Relaxed surfaces of FeIrO4 (Cmmm)

Miller indices refer to the conventional cell with roughly a = 6.3 Å, b = 6.3 Å, c = 3.1 Å. A slab's termination, or an adsorbate's site, needn't be the most stable one. Unless it was free, the lattice is the bulk crystal's, which may come from another functional.

A (100) slab (4 Fe, 4 Ir and 16 O atoms, net moment 12.3 μB), relaxed in r2SCAN:
24
Lattice="3.0865 0 0 0 6.3057 0 0 0 26.5025" pbc="T T F"
O 0 0 7.115
Ir 1.543 0 8.309
O 1.543 1.933 8.299
O 1.543 4.372 8.299
Fe 0 3.153 8.544
O 0 0 9.583
O 0 3.153 10.442
Fe 0 0 11.553
O 1.543 1.254 11.619
O 1.543 5.052 11.619
Ir 1.543 3.153 11.693
O 0 3.153 12.923
O 0 0 13.58
Ir 1.543 0 14.809
O 1.543 1.899 14.883
Fe 0 3.153 14.95
O 1.543 4.407 14.883
O 0 0 16.061
O 0 3.153 16.92
Fe 0 0 17.959
O 1.543 1.22 18.203
Ir 1.543 3.153 18.194
O 1.543 5.086 18.203
O 0 3.153 19.388
